Relaxed structures: amorphous SiO2/HfO2 with an oxide layer of 50% Al and 50% Mo

Each slab has the added oxide between SiO2 below and HfO2 above. Learned potentials melted, quenched and relaxed it. DFT then relaxed only its middle, for up to 12 steps.

A slab (Al4Hf24Mo4O114Si24), relaxed in r2SCAN:
170
Lattice="10.5 0 0 0 10.5 0 0 0 30" pbc="T T F"
O 4.412 6.795 5.388
O 7.144 5.593 5.489
O 6.762 8.245 5.527
O 9.366 8.758 5.536
O 7.743 0.365 5.722
O 1.712 7.989 5.718
O 1.966 5.513 5.924
Si 6.051 6.814 5.903
O 9.973 4.476 5.97
Si 2.872 6.86 6.108
Si 7.913 9.271 6.116
O 7.751 3.126 6.267
Si 8.308 4.665 6.293
O 5.55 1.588 6.397
Si 0.274 8.526 6.356
Si 7.18 1.645 6.597
Si 0.908 4.649 6.83
O 0.64 10.018 6.847
O 3.124 0.401 6.948
O 1.903 3.441 7.353
Si 4.538 0.977 7.515
O 5.881 6.712 7.515
O 10.245 7.582 7.555
O 8.402 5.485 7.69
O 3.268 7.054 7.686
Si 1.796 0.036 7.818
O 7.734 9.245 7.765
O 4.245 4.676 7.89
O 7.498 1.3 8.175
O 0.429 5.288 8.262
Si 4.544 6.226 8.273
Si 9.655 6.299 8.34
Si 3.195 3.532 8.365
O 5.365 10.351 8.366
O 4.045 2.17 8.473
O 1.057 1.199 8.713
Si 6.973 10.341 8.724
O 2.264 9.379 8.864
O 2.557 4.11 9.7
O 4.624 6.228 9.92
Si 0.363 2.008 9.998
O 10.04 3.479 10.045
O 9.603 6.257 9.955
O 7.387 10.089 10.209
Si 2.355 9.114 10.478
O 9.847 1.038 10.778
Si 10.037 4.937 10.887
O 1.663 2.194 10.97
O 3.747 9.833 11.025
O 2.521 7.617 11.078
O 0.947 9.572 11.131
Si 2.23 3.688 11.25
Si 4.773 5.415 11.305
O 7.536 7.712 11.282
O 3.931 4.008 11.616
O 1.044 4.834 11.592
O 6.336 5.304 11.598
Si 7.531 9.317 11.611
Si 10.357 10.487 11.922
O 8.886 5.313 12.033
Si 7.559 6.293 12.135
O 8.953 9.705 12.307
O 6.171 9.874 12.377
Si 4.523 9.938 12.466
O 4.039 6.007 12.747
Al 2.966 7.458 12.727
O 2.323 3.105 13.075
O 0.646 0.621 13.162
O 4.375 8.438 13.233
O 3.711 0.55 13.274
O 7.11 6.841 13.574
Al 2.157 1.293 13.733
Mo 3.499 4.319 13.846
O 1.827 7.638 14.013
O 8.643 3.065 14.342
Al 5.772 7.712 14.258
O 7.196 0.668 14.798
O 4.615 3.411 14.775
O 2.525 5.135 14.941
O 5.2 6.386 15.318
O 2.1 1.741 15.395
O 6.073 8.93 15.383
Mo 8.119 2.045 15.574
Mo 1.151 7.944 15.68
O 0.651 9.543 15.719
O 10.225 6.877 15.988
Si 6.231 10.392 15.953
O 4.861 0.743 16.108
O 9.529 1.407 16.502
O 6.774 2.839 16.456
O 0.045 3.836 16.622
O 7.674 5.455 16.566
Mo 5.974 5.892 16.877
Hf 0.979 1.939 16.997
Hf 4.667 2.493 16.976
O 2.257 7.649 17.036
O 4.824 4.598 17.221
Hf 9.731 5.386 17.233
O 7.065 0.052 17.32
O 2.801 2.984 17.731
O 6.023 7.394 17.822
O 1.497 0.409 18.185
O 5.464 1.947 18.735
O 0.718 5.598 18.762
O 0.074 8.434 18.935
O 0.507 2.702 18.989
O 8.659 5.577 19.017
O 6.272 5.271 19.147
Hf 7.249 0.627 19.234
O 8.109 2.519 19.194
Hf 1.872 7.55 19.162
Hf 2.09 4.047 19.317
O 3.221 5.99 19.496
O 7.833 9.113 19.453
Hf 7.296 7.233 19.566
Si 2.045 0.099 19.667
O 2.799 9.161 19.671
Al 7.481 4.06 19.807
O 3.064 1.224 20.177
O 8.932 0.534 20.465
Hf 9.833 2.334 20.538
Hf 9.708 9.13 20.548
Hf 4.747 2.028 20.642
O 3.635 3.774 20.576
Hf 4.82 5.45 20.606
Hf 10.063 5.687 20.634
O 0.867 0.132 20.849
O 6.146 0.573 20.927
O 6.141 3.754 21.042
O 0.913 3.996 21.044
O 8.829 4.052 20.998
O 5.972 7.147 20.985
O 0.993 7.201 21.027
O 8.802 7.274 20.952
O 4.943 2.085 22.711
O 10.197 2.084 22.687
O 4.942 5.584 22.71
O 10.196 5.582 22.687
O 4.942 9.084 22.711
O 10.195 9.083 22.687
O 2.225 2.077 22.896
O 7.47 2.086 22.894
O 2.224 5.579 22.893
O 7.469 5.584 22.895
O 2.225 9.079 22.896
O 7.467 9.085 22.897
Hf 1.11 0.328 23.175
Hf 6.355 0.335 23.192
Hf 1.11 3.828 23.172
Hf 6.355 3.834 23.193
Hf 1.11 7.329 23.172
Hf 6.355 7.333 23.192
Hf 3.69 2.078 24.294
Hf 8.947 2.083 24.274
Hf 3.689 5.578 24.292
Hf 8.947 5.582 24.274
Hf 3.69 9.078 24.294
Hf 8.946 9.083 24.274
O 10.238 0.333 24.642
O 10.241 3.83 24.643
O 10.239 7.333 24.641
O 2.542 0.328 24.715
O 4.985 0.332 24.666
O 7.799 0.336 24.709
O 2.542 3.828 24.71
O 4.986 3.832 24.668
O 7.801 3.835 24.71
O 2.542 7.328 24.71
O 4.986 7.33 24.667
O 7.8 7.333 24.709

A slab (Al4Hf24Mo4O114Si24), relaxed in r2SCAN:
170
Lattice="10.5 0 0 0 10.5 0 0 0 30" pbc="T T F"
O 4.008 6.889 5.462
O 0.987 2.714 5.6
O 1.86 5.415 5.588
O 1.375 8.033 5.646
O 0.278 0.039 5.792
O 5.607 4.732 5.832
O 6.736 7.254 5.846
O 9.162 8.438 6
Si 2.464 6.873 6.058
O 5.872 1.86 6.183
Si 0.933 4.253 6.221
Si 5.41 6.345 6.156
O 9.908 4.815 6.327
Si 0.179 8.973 6.299
O 6.916 9.828 6.445
Si 1.073 1.298 6.451
Si 6.163 3.413 6.649
Si 7.649 8.38 6.637
O 2.594 0.757 6.672
O 7.766 3.491 6.668
Si 6.219 0.589 7.18
Si 8.824 4.387 7.467
O 2.664 7.051 7.678
O 1.383 4.031 7.751
O 5.21 6.527 7.754
O 4.829 0.07 7.876
O 0.377 8.959 7.897
O 0.527 1.597 7.981
Si 3.307 0.58 8.127
O 5.564 3.476 8.15
O 8.032 5.595 8.147
O 7.77 8.082 8.248
O 7.292 1.156 8.292
Si 3.836 6.4 8.605
O 3.392 2.081 8.75
Si 0.557 3.048 8.729
O 9.531 3.603 8.707
O 3.46 4.846 8.728
Si 4.21 3.451 9.014
O 2.446 10.055 9.09
Si 7.864 6.79 9.219
Si 1.03 9.37 9.323
Si 7.283 0.964 9.929
O 4.032 7.136 10.008
O 0.452 0.154 10.094
O 9.228 6.802 10.061
O 1.115 3.14 10.251
O 6.633 6.679 10.289
O 0.978 8.116 10.338
O 8.765 1.338 10.438
O 4.499 3.555 10.556
O 6.853 9.992 10.558
O 6.351 1.974 10.778
O 0.956 5.665 11.022
Si 0.027 6.969 10.99
Si 5.227 6.943 11.094
Si 9.86 0.427 11.178
O 9.304 9.473 11.518
Si 1.16 4.15 11.561
O 5.288 8.357 11.91
Si 4.234 4.135 12.007
O 4.798 5.675 12.028
Si 6.41 9.521 12.076
O 2.634 4.066 12.287
Si 6.303 2.05 12.409
O 9.939 7.278 12.509
O 10.253 1.096 12.581
O 10.458 3.825 12.56
O 6.006 0.437 12.874
O 5.12 3.07 12.905
Si 9.13 8.634 12.867
O 7.711 2.55 13.006
O 7.515 8.729 13.021
Al 9.443 2.575 13.104
O 6.393 5.634 14.113
O 9.81 9.328 14.19
O 1.765 0.436 14.393
O 9.758 2.032 14.821
Mo 0.163 0.353 14.867
O 1.744 5.344 15.206
O 7.428 1.042 15.405
O 5.373 9.189 15.493
O 4.508 4.788 15.613
O 8.304 4.805 15.628
O 4.459 1.469 15.717
Mo 6.561 5.245 15.726
Mo 5.874 0.386 15.856
Mo 2.969 5.31 16.343
Hf 8.518 2.869 16.373
O 3.404 7.113 16.39
O 0.264 0.071 16.581
O 6.468 3.523 16.615
O 6.214 6.814 16.72
Al 4.847 7.994 16.7
O 10.218 3.448 16.981
O 2.548 3.453 17.002
Al 3.605 2.094 17.15
O 6.08 0.26 17.574
O 2.693 1.023 18.168
O 7.99 2.218 18.228
O 2.302 5.532 18.243
O 4.816 2.26 18.428
O 4.932 8.468 18.409
Hf 0.914 3.664 18.5
O 5.022 5.204 18.65
O 7.562 5.217 18.562
O 2.27 8.684 18.563
O 10.258 8.685 18.602
O 10.34 5.423 18.684
O 7.393 8.634 18.722
O 0.183 1.723 18.839
Hf 1.077 10.388 18.843
Hf 6.382 3.53 18.879
Hf 6.404 6.858 19.011
Hf 1.042 7.073 19.006
Al 6.4 10.028 19.173
O 2.553 3.401 19.917
O 7.8 0.136 20.081
Hf 3.663 1.677 20.059
Hf 9.041 1.791 20.052
Hf 3.659 5.144 20.097
Hf 8.938 5.189 20.139
Hf 3.628 8.694 20.078
Hf 8.927 8.754 20.113
O 5.092 10.395 20.339
O 7.768 3.442 20.407
O 2.538 6.907 20.385
O 7.836 6.925 20.446
O 2.503 10.465 20.405
O 10.323 3.569 20.486
O 10.292 10.41 20.546
O 5.055 3.463 20.596
O 5.073 7.01 20.564
O 10.332 7.061 20.615
O 3.926 1.725 22.221
O 9.177 1.728 22.21
O 3.926 5.224 22.222
O 9.18 5.23 22.207
O 3.922 8.732 22.222
O 9.176 8.739 22.207
O 1.208 1.729 22.413
O 6.454 1.726 22.415
O 1.209 5.226 22.409
O 6.454 5.229 22.408
O 1.206 8.731 22.415
O 6.452 8.729 22.409
Hf 0.094 3.477 22.692
Hf 5.341 3.477 22.702
Hf 0.095 6.978 22.691
Hf 5.34 6.978 22.702
Hf 0.092 10.481 22.695
Hf 5.338 10.478 22.705
Hf 2.678 1.726 23.807
Hf 7.932 1.727 23.798
Hf 2.677 5.224 23.805
Hf 7.93 5.229 23.792
Hf 2.676 8.728 23.808
Hf 7.929 8.729 23.794
O 1.53 3.478 24.229
O 3.974 3.473 24.178
O 6.785 3.482 24.223
O 9.225 3.48 24.163
O 1.532 6.975 24.223
O 3.975 6.976 24.178
O 6.786 6.98 24.222
O 9.227 6.981 24.16
O 1.53 10.479 24.229
O 3.974 10.477 24.183
O 6.784 10.476 24.227
O 9.225 10.481 24.17

A slab (Al4Hf24Mo4O114Si24), relaxed in r2SCAN:
170
Lattice="10.5 0 0 0 10.5 0 0 0 30" pbc="T T F"
O 7.545 0.778 5.299
O 10.329 0.141 5.415
O 1.851 8.677 5.527
O 4.796 1.503 5.643
O 2.401 5.958 5.745
O 2.276 0.732 5.793
O 6.737 3.185 5.811
Si 8.825 0.057 6.028
O 4.416 7.71 6.028
O 8.548 8.969 6.023
Si 6.364 1.635 6.056
Si 1.202 10.078 6.12
O 6.147 5.694 6.223
Si 2.773 7.508 6.181
O 2.776 3.269 6.303
Si 3.366 1.736 6.41
Si 2.027 4.667 6.713
O 0.393 4.509 6.759
Si 6.69 4.343 6.924
O 9.346 6.672 6.964
Si 5.548 6.995 6.985
Si 8.456 7.984 7.288
O 8.212 4.478 7.466
O 6.854 7.806 7.497
O 8.913 0.657 7.56
O 6.475 1.238 7.638
Si 9.656 5.201 7.575
O 0.888 9.844 7.711
O 2.497 7.604 7.78
O 3.584 1.217 7.926
O 5.593 3.934 8.066
O 2.55 5.073 8.201
O 4.798 6.534 8.345
Si 7.773 1.135 8.622
O 9.142 8.653 8.593
Si 3.217 6.475 8.691
Si 0.05 9.358 9.013
O 10.115 5.268 9.122
Si 4.061 1.247 9.464
O 8.406 2.317 9.493
O 7.278 0.004 9.718
Si 5.656 3.812 9.668
O 5.321 2.24 9.88
O 4.645 10.3 9.896
O 10.372 0.129 10.02
O 0.729 8.228 9.966
O 7.113 4.348 10.147
O 2.808 1.76 10.319
O 3.122 6.718 10.263
O 4.66 4.537 10.716
Si 10.226 5.264 10.707
Si 6.055 9.985 10.655
Si 8.041 3.186 10.816
O 6.062 8.41 11.039
O 1.269 5.085 11.113
O 9.475 3.908 11.32
O 9.684 6.628 11.386
Si 0.209 7.905 11.487
Si 2.358 6.188 11.569
Si 0.081 0.174 11.657
Si 2.558 1.648 11.943
O 7.226 2.576 12.005
O 6.079 0.238 12.125
O 1.66 0.267 12.063
Si 4.913 5.023 12.239
O 1.562 7.417 12.243
O 10.061 9.199 12.169
O 9.759 1.383 12.301
O 6.037 6.162 12.405
O 1.622 2.837 12.452
Si 5.838 7.784 12.545
O 3.979 1.651 12.676
Al 5.718 2.006 12.739
Al 10.436 2.921 12.742
O 3.414 5.567 12.651
O 4.349 7.964 13.17
O 5.339 3.84 13.288
O 6.835 8.551 13.561
Al 6.16 10.122 13.816
O 10.076 3.939 14.056
O 6.124 1.355 14.406
O 1.536 6.406 14.674
Hf 3.371 7.019 14.687
Al 5.43 4.155 15.045
O 4.822 9.931 14.992
Hf 0.492 4.935 15.411
O 4.309 5.431 15.412
O 8.998 6.267 15.398
O 7.062 4.386 15.694
Mo 4.66 0.973 15.906
O 1.882 3.676 15.883
O 4.676 2.915 16.007
O 8.973 9.219 15.968
O 2.943 0.969 16.445
O 3.488 7.974 16.389
Mo 8.128 5.468 16.649
O 9.809 4.688 17.243
Hf 3.154 4.167 17.27
O 1.936 5.923 17.41
O 6.998 6.606 17.401
O 5.293 0.584 17.46
Mo 9.366 8.886 17.571
O 8.081 1.717 17.654
O 9.642 7.128 17.963
O 0.39 9.662 18.107
O 4.396 5.56 18.228
Hf 3.272 7.329 18.179
Hf 3.184 0.898 18.53
O 7.56 4.388 18.546
O 3.916 2.813 18.664
O 1.531 3.862 18.715
O 8.065 9.381 18.706
Hf 0.457 5.653 18.841
O 3.193 9.382 18.812
Mo 8.032 2.64 19.067
Hf 6.164 5.888 19.312
O 1.497 7.398 19.482
O 4.938 7.601 19.563
O 1.588 1.039 19.736
O 9.579 2.362 19.919
O 6.672 2.119 20.052
Hf 1.177 9.356 20.057
O 4.403 0.824 20.166
O 7.653 6.846 20.209
Hf 1.05 3.031 20.475
Hf 4.565 9.307 20.538
Hf 4.686 2.883 20.596
O 0.001 4.773 20.597
Hf 8.066 8.645 20.642
O 5.819 4.555 20.767
O 9.905 9.439 20.971
O 2.896 3.731 21.065
O 6.45 9.65 21.114
O 2.748 9.486 21.239
O 1.113 3.089 22.748
O 4.615 3.088 22.745
O 8.117 3.09 22.743
O 1.107 8.34 22.74
O 4.616 8.338 22.74
O 8.126 8.34 22.74
O 1.114 0.367 22.935
O 4.615 0.364 22.936
O 8.117 0.367 22.932
O 1.112 5.615 22.936
O 4.613 5.613 22.937
O 8.114 5.616 22.932
Hf 2.861 4.499 23.23
Hf 6.364 4.5 23.227
Hf 9.862 4.498 23.228
Hf 9.865 9.748 23.226
Hf 2.862 9.753 23.224
Hf 6.367 9.751 23.222
Hf 1.114 1.833 24.33
Hf 4.615 1.835 24.327
Hf 8.117 1.834 24.326
Hf 1.111 7.087 24.325
Hf 4.614 7.086 24.324
Hf 8.116 7.086 24.323
O 2.864 3.129 24.703
O 6.366 3.128 24.698
O 9.86 3.126 24.702
O 2.86 8.379 24.692
O 6.367 8.379 24.692
O 9.865 8.378 24.703
O 2.864 0.687 24.751
O 6.366 0.686 24.75
O 9.864 0.683 24.753
O 2.862 5.94 24.752
O 6.364 5.938 24.751
O 9.861 5.934 24.752

A slab (Al4Hf24Mo4O114Si24), relaxed in r2SCAN:
170
Lattice="10.5 0 0 0 10.5 0 0 0 30" pbc="T T F"
O 3.939 5.173 5.439
O 6.318 6.711 5.416
O 8.316 8.392 5.595
O 9.181 1.003 5.737
O 1.421 1.264 5.67
O 1.202 4.577 5.735
O 3.978 0.631 5.871
O 8.992 4.563 5.933
O 10.44 6.802 5.943
O 5.67 9.144 5.903
O 0.269 9.429 5.871
O 6.534 1.057 6.095
Si 5.37 5.598 6.108
Si 6.825 8.054 6.178
Si 0.126 0.5 6.254
O 6.305 4.277 6.265
Si 2.709 4.539 6.327
Si 9.786 8.22 6.301
Si 10.389 5.257 6.416
Si 5.329 0.082 6.546
Si 2.78 1.459 6.54
O 3.137 3.019 6.624
Si 7.97 1.132 6.818
Si 7.769 4.099 6.923
O 8.038 2.604 7.453
O 4.993 6.322 7.509
O 2.613 5.385 7.711
O 7.034 8.044 7.807
O 0.086 0.824 7.866
O 9.595 8.329 7.917
O 8.042 10.459 7.93
O 2.591 0.856 8.04
O 10.423 5.112 8.05
O 5.168 0.045 8.169
O 7.86 4.992 8.273
Si 8.206 8.943 8.495
Si 3.793 6.082 8.552
O 3.534 7.84 8.702
Si 1.27 0.757 8.967
Si 9.235 4.966 9.142
Si 4.492 9.184 9.152
O 1.136 2.148 9.774
O 5.665 8.282 9.893
O 1.277 10.039 10.007
O 9.324 3.644 10.051
O 9.198 6.236 10.149
O 8.311 9.049 10.069
O 4.24 5.763 10.169
O 3.793 10.018 10.346
Si 5.454 7.024 10.877
O 2.732 3.7 11.047
O 6.706 6.027 10.956
Si 2.409 10.125 11.209
Si 1.636 2.517 11.26
Si 8.249 6.175 11.472
Si 9.368 3.449 11.669
Si 3.501 4.923 11.721
Si 8.426 9.158 11.658
O 2.269 1.139 11.861
O 8.559 2.123 12.053
O 0.413 3.17 12.103
O 4.825 7.481 12.228
O 8.261 7.615 12.212
O 9.898 9.59 12.207
O 7.354 10.248 12.178
O 8.724 4.84 12.284
O 2.266 8.973 12.292
O 2.676 6.071 12.394
O 6.014 2.057 12.512
O 4.731 4.341 12.569
Si 7.401 1.255 12.796
Al 3.233 7.661 12.979
Si 5.349 3.156 13.514
O 0.499 7.152 13.671
Mo 10.385 8.718 13.833
O 7.669 1.202 14.379
O 6.596 3.848 14.426
O 4.34 2.426 14.52
O 3.552 8.203 14.609
O 8.918 8.577 14.635
O 0.885 9.702 15.079
O 1.712 5.176 15.367
Al 7.481 2.491 15.478
O 4.478 5.175 15.712
Al 6.026 4.507 16.065
Al 4.45 2.032 16.248
Hf 4.063 8.758 16.335
O 8.642 3.255 16.45
O 6.062 8.002 16.449
O 6.05 2.77 16.562
Mo 2.843 5.149 16.59
O 4.303 0.315 16.713
O 1.187 1.321 16.829
Mo 0.581 10.26 16.837
O 9.315 0.07 16.904
O 8.799 7.386 17.016
O 3.391 3.24 17.065
O 3.243 6.995 17.193
O 6.869 5.457 17.272
O 2.321 9.447 17.406
Mo 7.244 7.294 17.608
O 1.92 4.831 18.136
Hf 8.529 3.406 18.373
O 0.011 9.406 18.609
O 7.382 1.583 18.67
O 9.578 5.034 18.715
O 4.72 8.793 18.663
O 7.452 8.985 18.662
Hf 3.533 0.088 18.848
O 9.86 1.919 18.845
O 4.661 1.857 18.859
Hf 8.703 0.101 19.022
O 4.284 5.316 19.061
Hf 3.244 3.424 19.18
Hf 3.376 7.263 19.242
O 2.203 1.486 19.423
O 6.803 6.857 19.537
O 7.005 3.765 19.863
O 1.603 6.817 19.929
O 2.512 9.133 20
Hf 6.098 1.813 20.248
Hf 0.239 5.303 20.226
Hf 6.085 8.897 20.284
Hf 0.544 2.027 20.424
O 1.701 3.761 20.433
Hf 5.812 5.268 20.358
Hf 0.619 8.651 20.361
O 7.275 0.038 20.621
O 4.736 0.03 20.662
O 10.047 0.071 20.789
O 4.614 3.498 20.843
O 9.734 3.555 20.91
O 9.814 7.102 20.857
O 4.66 7.179 20.857
O 0.559 1.816 22.478
O 5.809 1.817 22.48
O 0.559 5.326 22.476
O 5.809 5.322 22.48
O 0.561 8.824 22.477
O 5.81 8.823 22.48
O 3.282 1.827 22.673
O 8.531 1.828 22.673
O 3.282 5.326 22.674
O 8.53 5.326 22.672
O 3.282 8.825 22.673
O 8.533 8.825 22.673
Hf 4.397 0.076 22.963
Hf 9.648 0.076 22.961
Hf 4.396 3.577 22.966
Hf 9.645 3.578 22.962
Hf 4.397 7.077 22.963
Hf 9.647 7.076 22.961
Hf 1.811 1.823 24.062
Hf 7.062 1.824 24.064
Hf 1.81 5.325 24.062
Hf 7.062 5.325 24.064
Hf 1.811 8.825 24.062
Hf 7.063 8.824 24.063
O 0.518 0.076 24.434
O 5.769 0.076 24.436
O 0.519 3.577 24.432
O 5.769 3.575 24.437
O 0.518 7.077 24.434
O 5.769 7.079 24.436
O 2.959 0.075 24.486
O 8.21 0.075 24.486
O 2.959 3.575 24.49
O 8.21 3.577 24.489
O 2.959 7.075 24.487
O 8.21 7.074 24.488

A slab (Al4Hf24Mo4O114Si24), relaxed in r2SCAN:
170
Lattice="10.5 0 0 0 10.5 0 0 0 30" pbc="T T F"
O 1.486 5.811 5.291
O 2.027 2.975 5.547
O 1.448 0.438 5.585
O 0.643 8.482 5.648
O 9.312 0.175 5.966
O 3.98 1.221 5.962
O 10.128 4.132 6.044
Si 1.259 4.335 6.005
O 6.756 0.891 6.128
Si 1.515 7.2 6.2
O 5.111 9.277 6.209
Si 0.287 9.986 6.207
Si 2.407 1.551 6.281
O 3.102 7.544 6.414
Si 5.26 0.381 6.533
Si 8.188 0.898 6.94
Si 4.492 8.036 7.092
O 7.865 5.227 7.221
O 8.543 2.497 7.267
Si 9.067 4.085 7.299
O 5.612 6.841 7.288
O 1.867 4.511 7.508
O 0.76 6.857 7.606
O 0.387 9.993 7.83
O 2.063 1.444 7.911
O 5.217 0.581 8.134
Si 6.961 6.324 8.086
O 8.077 10.421 8.285
Si 0.943 5.465 8.428
O 7.754 7.709 8.519
O 4.125 8.691 8.549
O 10.018 4.666 8.55
Si 0.948 0.635 8.831
Si 7.722 9.152 9.233
Si 4.861 9.972 9.242
O 10.342 1.718 9.339
O 6.626 5.426 9.406
O 1.655 5.978 9.769
O 6.261 9.43 9.843
O 8.306 3.329 10.023
O 1.543 10.435 10.143
Si 7.215 4.435 10.547
O 8.732 9.029 10.485
Si 9.408 2.265 10.554
O 4.067 10.39 10.587
O 5.998 3.532 11.149
Si 2.672 0.389 11.205
O 2.764 1.992 11.246
O 8.665 1.014 11.252
Si 2.043 5.83 11.314
O 2.992 4.527 11.357
O 10.313 2.93 11.723
O 7.828 5.319 11.743
Si 8.829 9.988 11.768
O 0.612 5.611 12.056
O 2.811 6.964 12.165
Si 3.008 3.212 12.258
O 10.256 9.705 12.44
Si 5.882 3.008 12.674
O 2.228 10.414 12.705
O 6.338 1.475 12.802
O 7.686 9.753 12.899
O 4.344 3.071 13.125
Si 0.304 2.939 13.266
O 1.865 3.306 13.384
O 6.056 6.806 13.436
Si 10.432 5.812 13.49
O 9.079 6.674 13.511
Si 0.773 10.395 13.476
Mo 7.367 5.752 13.594
O 6.729 3.958 13.666
Si 6.913 0.353 13.789
O 0.212 1.403 13.818
Al 2.744 6.992 13.88
O 10.107 4.256 14.01
O 0.996 6.827 14.308
O 5.551 10.08 14.393
O 3.606 8.29 14.674
O 0.847 9.438 14.788
O 7.754 0.939 14.987
O 3.186 5.662 15.056
O 7.606 5.688 15.351
Mo 4.819 9.131 15.738
Mo 0.216 7.991 15.941
O 10.077 6.375 16.317
Al 8.253 1.856 16.356
O 9.213 8.867 16.353
O 9.949 2.15 16.53
O 4.957 7.142 16.471
O 7.463 3.425 16.632
O 3.737 10.22 16.588
Mo 3.968 5.701 16.657
O 4.958 4.274 16.845
O 6.329 9.161 16.751
Hf 8.475 5.173 17.179
O 1.358 8.196 17.234
Al 7.832 8.492 17.433
O 7.316 1.249 17.784
O 7.754 6.842 17.758
O 2.308 3.519 17.863
Hf 0.537 2.605 18.067
O 3.021 6.103 18.129
Hf 6.131 3.059 18.187
Al 3.261 0.128 18.333
O 9.973 4.363 18.401
O 4.441 1.455 18.633
O 1.718 0.857 18.797
O 7.329 4.579 18.853
O 3.58 8.929 18.904
O 8.326 9.209 18.954
O 9.705 1.393 19.246
O 10.486 7.009 19.32
Hf 1.974 7.53 19.461
Hf 7.809 0.635 19.63
Hf 2.867 4.127 19.649
O 4.971 4.34 19.59
O 6.589 2.257 20.099
O 0.935 3.02 20.234
O 1.635 5.539 20.273
O 0.875 9.237 20.261
Hf 10.134 4.927 20.387
Hf 9.511 8.34 20.405
O 6.149 10.166 20.395
O 6.092 6.92 20.476
Hf 4.872 8.51 20.548
Hf 0.534 0.864 20.565
Hf 4.823 1.364 20.634
Hf 6.63 5.065 20.654
O 3.342 7.228 20.939
O 3.513 2.877 21.083
O 8.613 3.747 21.057
O 8.751 6.527 21.06
O 3.63 10.29 21.089
O 9.109 10.334 21.093
O 4.88 1.484 22.684
O 10.127 1.494 22.672
O 4.884 4.987 22.682
O 10.129 4.991 22.676
O 4.884 8.479 22.687
O 10.131 8.488 22.677
O 2.353 1.479 22.868
O 7.599 1.494 22.876
O 2.354 4.979 22.87
O 7.602 4.996 22.881
O 2.358 8.478 22.875
O 7.602 8.491 22.879
Hf 3.47 3.231 23.161
Hf 8.715 3.244 23.161
Hf 3.472 6.727 23.165
Hf 8.717 6.743 23.165
Hf 3.47 10.23 23.166
Hf 8.715 10.243 23.159
Hf 0.88 1.482 24.256
Hf 6.131 1.489 24.27
Hf 0.881 4.98 24.259
Hf 6.131 4.989 24.272
Hf 0.882 8.48 24.261
Hf 6.133 8.487 24.274
O 4.837 3.239 24.639
O 10.088 3.239 24.632
O 4.834 6.731 24.647
O 10.085 6.737 24.638
O 4.834 10.236 24.645
O 10.084 10.243 24.63
O 2.029 3.228 24.683
O 7.28 3.24 24.692
O 2.026 6.727 24.684
O 7.279 6.743 24.698
O 2.025 10.229 24.683
O 7.277 10.241 24.689
